Relaxed structures: P3121 Te(10-10) on F-43m BeS(110)

5 cells of Te(10-10) on 8 of BeS(110), with [0001] along [1-1-2]; the film is strained by +4.9% and −4.0% in the plane and +0.4% along its normal. The learned potential PET-MAD placed the film on the substrate, for up to three pairs of terminations. DFT then relaxed up to 6 Å on each side of the interface, with the rest of the substrate held and the rest of the film rigid, and the same atoms of each slab alone.

The interface (Be88S88Te90), relaxed in r2SCAN+rVV10:
266
Lattice="3.4399 4.8647 0 -17.1994 14.5942 0 0 0 56" pbc="T T F"
S -1.723 3.59 7.081
S 1.717 3.59 7.081
S -8.602 8.455 7.081
S -5.162 8.455 7.081
S -1.723 8.455 7.081
S -15.482 13.319 7.081
S -12.042 13.319 7.081
S -8.602 13.319 7.081
Be -3.442 4.526 7.572
Be -0.002 4.526 7.572
Be -10.322 9.39 7.572
Be -6.882 9.39 7.572
Be -3.442 9.39 7.572
Be -13.762 14.255 7.572
Be -10.322 14.255 7.572
Be -13.762 19.12 7.572
Be -1.718 2.434 8.831
Be 1.722 2.434 8.831
Be -8.598 7.299 8.831
Be -5.158 7.299 8.831
Be -1.718 7.299 8.831
Be -12.037 12.164 8.831
Be -8.598 12.164 8.831
Be -12.037 17.029 8.831
S 0.002 1.22 8.888
S -6.878 6.085 8.888
S -3.438 6.085 8.888
S 0.002 6.085 8.888
S -10.318 10.949 8.888
S -6.878 10.949 8.888
S -13.758 15.814 8.888
S -10.318 15.814 8.888
S -1.719 3.641 10.586
S 1.72 3.641 10.586
Be -3.439 4.861 10.617
Be 0.001 4.861 10.617
S -8.599 8.506 10.586
S -5.159 8.506 10.586
S -1.72 8.506 10.586
Be -10.319 9.726 10.617
Be -6.879 9.726 10.617
Be -3.439 9.726 10.617
S -15.479 13.371 10.586
S -12.039 13.371 10.586
S -8.599 13.371 10.586
Be -13.759 14.591 10.617
Be -10.319 14.591 10.617
Be -13.759 19.455 10.617
S 0 1.216 12.31
Be -1.72 2.432 12.31
Be 1.72 2.432 12.31
S -6.88 6.081 12.31
S -3.44 6.081 12.31
S 0 6.081 12.31
Be -8.6 7.297 12.31
Be -5.16 7.297 12.31
Be -1.72 7.297 12.31
S -10.32 10.946 12.31
S -6.88 10.946 12.31
Be -12.04 12.162 12.31
Be -8.6 12.162 12.31
S -13.759 15.81 12.31
S -10.32 15.81 12.31
Be -12.04 17.026 12.31
Be 0 0 14.03
S -1.72 3.648 14.03
S 1.72 3.649 14.03
Be -3.44 4.865 14.03
Be 0 4.865 14.03
S -8.6 8.513 14.03
S -5.16 8.513 14.03
S -1.72 8.513 14.03
Be -10.32 9.729 14.03
Be -6.88 9.729 14.03
Be -3.44 9.729 14.03
S -15.479 13.378 14.03
S -12.04 13.378 14.03
S -8.6 13.378 14.03
Be -13.759 14.594 14.03
Be -10.32 14.594 14.03
S 0 1.216 15.75
Be -1.72 2.432 15.75
Be 1.72 2.432 15.75
S -6.88 6.081 15.75
S -3.44 6.081 15.75
S 0 6.081 15.75
Be -8.6 7.297 15.75
Be -5.16 7.297 15.75
Be -1.72 7.297 15.75
S -10.32 10.946 15.75
S -6.88 10.946 15.75
Be -12.04 12.162 15.75
Be -8.6 12.162 15.75
S -13.759 15.81 15.75
S -10.32 15.81 15.75
Be -12.04 17.026 15.75
Be 0 0 17.47
S -1.72 3.648 17.47
S 1.72 3.649 17.47
Be -3.44 4.865 17.47
Be 0 4.865 17.47
S -8.6 8.513 17.47
S -5.16 8.513 17.47
S -1.72 8.513 17.47
Be -10.32 9.729 17.47
Be -6.88 9.729 17.47
Be -3.44 9.729 17.47
S -15.479 13.378 17.47
S -12.04 13.378 17.47
S -8.6 13.378 17.47
Be -13.759 14.594 17.47
Be -10.32 14.594 17.47
S 0 1.216 19.19
Be -1.72 2.432 19.19
Be 1.72 2.432 19.19
S -6.88 6.081 19.19
S -3.44 6.081 19.19
S 0 6.081 19.19
Be -8.6 7.297 19.19
Be -5.16 7.297 19.19
Be -1.72 7.297 19.19
S -10.32 10.946 19.19
S -6.88 10.946 19.19
Be -12.04 12.162 19.19
Be -8.6 12.162 19.19
S -13.759 15.81 19.19
S -10.32 15.81 19.19
Be -12.04 17.026 19.19
S -1.712 3.639 20.915
S 1.728 3.642 20.907
Be -3.43 4.859 20.892
Be 0.007 4.861 20.891
S -8.596 8.502 20.916
S -5.156 8.504 20.906
S -1.714 8.506 20.913
Be -10.313 9.727 20.893
Be -6.877 9.724 20.896
Be -3.436 9.724 20.89
S -15.474 13.37 20.917
S -12.034 13.369 20.915
S -8.593 13.371 20.913
Be -17.191 14.591 20.892
Be -13.752 14.591 20.903
Be -10.316 14.591 20.895
S 0.015 1.229 22.623
S -6.871 6.084 22.621
S -3.424 6.085 22.621
S 0.01 6.093 22.622
S -6.871 10.943 22.634
S -10.305 10.957 22.624
S -13.746 15.811 22.639
S -10.312 15.819 22.626
Be -1.709 2.444 22.687
Be -8.595 7.3 22.685
Be -5.147 7.293 22.659
Be -1.707 7.307 22.678
Be -12.034 12.171 22.685
Be -8.584 12.167 22.675
Be -15.458 17.028 22.662
Be -12.03 17.038 22.687
Be -3.416 4.575 23.991
Be 0.008 4.564 23.967
Be -10.287 9.43 23.97
Be -6.87 9.42 24.003
Be -3.423 9.422 23.972
Be -10.315 14.299 23.983
Be -13.727 19.159 23.97
Be -13.743 14.337 24.071
S -1.705 3.603 24.436
S 1.744 3.618 24.385
S -8.589 8.45 24.435
S -5.137 8.446 24.393
S -1.698 8.474 24.422
S -15.464 13.326 24.435
S -12.023 13.321 24.428
S -8.576 13.354 24.403
Te -13.189 15.63 27.04
Te -2.817 6.582 27.27
Te -6.293 9.632 27.459
Te -9.653 12.292 27.475
Te 0.64 3.617 27.595
Te -9.774 14.969 28.236
Te -13.28 18.183 28.25
Te -2.909 9.206 28.257
Te 0.546 6.282 28.394
Te -6.381 12.234 28.44
Te -14.015 13.789 28.957
Te -3.74 4.866 29.272
Te -7.18 7.814 29.415
Te -10.695 10.66 29.487
Te -0.331 1.903 29.59
Te -0.753 4.957 31.307
Te -4.167 7.867 31.298
Te -7.638 10.795 31.287
Te -11.083 13.714 31.312
Te -14.491 16.63 31.283
Te 2.601 4.687 32.254
Te -0.839 7.606 32.254
Te -4.279 10.524 32.254
Te -7.719 13.443 32.254
Te -11.159 16.362 32.254
Te -1.742 3.257 33.368
Te -5.182 6.176 33.368
Te -8.621 9.095 33.368
Te -12.061 12.013 33.368
Te -15.501 14.932 33.368
Te 1.068 3.454 35.191
Te -2.372 6.373 35.191
Te -5.812 9.292 35.191
Te -9.252 12.211 35.191
Te -12.692 15.13 35.191
Te 0.881 6.146 36.136
Te -2.559 9.065 36.136
Te -5.999 11.984 36.136
Te -9.439 14.903 36.136
Te -12.879 17.822 36.136
Te -0.022 1.797 37.25
Te -3.462 4.716 37.25
Te -6.902 7.635 37.25
Te -10.341 10.554 37.25
Te -13.781 13.473 37.25
Te -0.652 4.914 39.073
Te -4.092 7.832 39.073
Te -7.532 10.751 39.073
Te -10.972 13.67 39.073
Te -14.412 16.589 39.073
Te 2.601 4.687 40.018
Te -0.839 7.606 40.018
Te -4.279 10.524 40.018
Te -7.719 13.443 40.018
Te -11.159 16.362 40.018
Te -1.742 3.257 41.132
Te -5.182 6.176 41.132
Te -8.621 9.095 41.132
Te -12.061 12.013 41.132
Te -15.501 14.932 41.132
Te 1.068 3.454 42.955
Te -2.372 6.373 42.955
Te -5.812 9.292 42.955
Te -9.252 12.211 42.955
Te -12.692 15.13 42.955
Te 0.881 6.146 43.9
Te -2.559 9.065 43.9
Te -5.999 11.984 43.9
Te -9.439 14.903 43.9
Te -12.879 17.822 43.9
Te 0.061 1.716 44.952
Te -3.379 4.634 44.952
Te -6.819 7.553 44.952
Te -10.259 10.472 44.952
Te -13.699 13.391 44.952
Te -0.273 4.717 46.878
Te -3.713 7.636 46.878
Te -7.153 10.555 46.878
Te -10.593 13.474 46.878
Te -14.033 16.393 46.878
Te 3.076 4.425 47.999
Te -0.364 7.344 47.999
Te -3.804 10.263 47.999
Te -7.244 13.181 47.999
Te -10.684 16.1 47.999
Te -1.222 2.998 48.888
Te -4.662 5.917 48.888
Te -8.102 8.836 48.888
Te -11.542 11.755 48.888
Te -14.982 14.674 48.888

The strained slab of P3121 Te(10-10) alone (Te90), relaxed in r2SCAN+rVV10:
90
Lattice="3.4399 4.8647 0 -17.1994 14.5942 0 0 0 34.56" pbc="T T F"
Te 0.676 3.681 6.523
Te -2.763 6.6 6.524
Te -6.203 9.518 6.522
Te -9.644 12.438 6.524
Te -13.084 15.358 6.523
Te 0.632 6.29 7.483
Te -2.807 9.209 7.483
Te -6.248 12.127 7.481
Te -9.688 15.047 7.483
Te -13.128 17.966 7.482
Te -0.2 1.925 8.527
Te -3.639 4.843 8.527
Te -7.081 7.763 8.525
Te -10.52 10.682 8.527
Te -13.96 13.602 8.526
Te -0.56 4.93 10.456
Te -4 7.849 10.456
Te -7.44 10.768 10.456
Te -10.88 13.687 10.456
Te -14.32 16.606 10.456
Te 2.821 4.659 11.425
Te -0.619 7.578 11.425
Te -4.059 10.497 11.425
Te -7.499 13.416 11.425
Te -10.939 16.334 11.425
Te -1.522 3.229 12.539
Te -4.962 6.148 12.539
Te -8.402 9.067 12.539
Te -11.842 11.986 12.539
Te -15.281 14.905 12.539
Te 1.288 3.426 14.361
Te -2.152 6.345 14.361
Te -5.592 9.264 14.361
Te -9.032 12.183 14.361
Te -12.472 15.102 14.361
Te 1.101 6.119 15.307
Te -2.339 9.037 15.307
Te -5.779 11.956 15.307
Te -9.219 14.875 15.307
Te -12.659 17.794 15.307
Te 0.198 1.77 16.421
Te -3.242 4.689 16.421
Te -6.682 7.607 16.421
Te -10.122 10.526 16.421
Te -13.562 13.445 16.421
Te -0.432 4.886 18.243
Te -3.872 7.805 18.243
Te -7.312 10.724 18.243
Te -10.752 13.642 18.243
Te -14.192 16.561 18.243
Te 2.821 4.659 19.189
Te -0.619 7.578 19.189
Te -4.059 10.497 19.189
Te -7.499 13.416 19.189
Te -10.939 16.334 19.189
Te -1.522 3.229 20.303
Te -4.962 6.148 20.303
Te -8.402 9.067 20.303
Te -11.842 11.986 20.303
Te -15.281 14.905 20.303
Te 1.288 3.426 22.125
Te -2.152 6.345 22.125
Te -5.592 9.264 22.125
Te -9.032 12.183 22.125
Te -12.472 15.102 22.125
Te 1.101 6.119 23.071
Te -2.339 9.037 23.071
Te -5.779 11.956 23.071
Te -9.219 14.875 23.071
Te -12.659 17.794 23.071
Te 0.281 1.688 24.123
Te -3.159 4.607 24.123
Te -6.599 7.526 24.123
Te -10.039 10.444 24.123
Te -13.479 13.363 24.123
Te -0.054 4.689 26.049
Te -3.493 7.608 26.049
Te -6.933 10.527 26.049
Te -10.373 13.446 26.049
Te -13.813 16.365 26.049
Te -0.144 7.316 27.17
Te -3.584 10.235 27.17
Te -7.024 13.154 27.17
Te -10.464 16.073 27.17
Te -13.904 18.991 27.17
Te -1.003 2.971 28.059
Te -4.443 5.89 28.059
Te -7.883 8.808 28.059
Te -11.322 11.727 28.059
Te -14.762 14.646 28.059
